Relaxed crystal structures

Fe5N (I4/m), relaxed in r2SCAN:
{"group": "I4/m", "cell": {"a": 5.813, "c": 3.874}, "sites": [["N", "2a", 0, 0, 0], ["Fe", "2b", 0, 0, 0.5], ["Fe", "8h", 0.3123, 0.109, 0]]}

LaFe2 (Fd-3m), relaxed in r2SCAN:
{"group": "Fd-3m", "origin": 2, "cell": {"a": 7.554}, "sites": [["La", "8a", 0.125, 0.125, 0.125], ["Fe", "16d", 0.5, 0.5, 0.5]]}
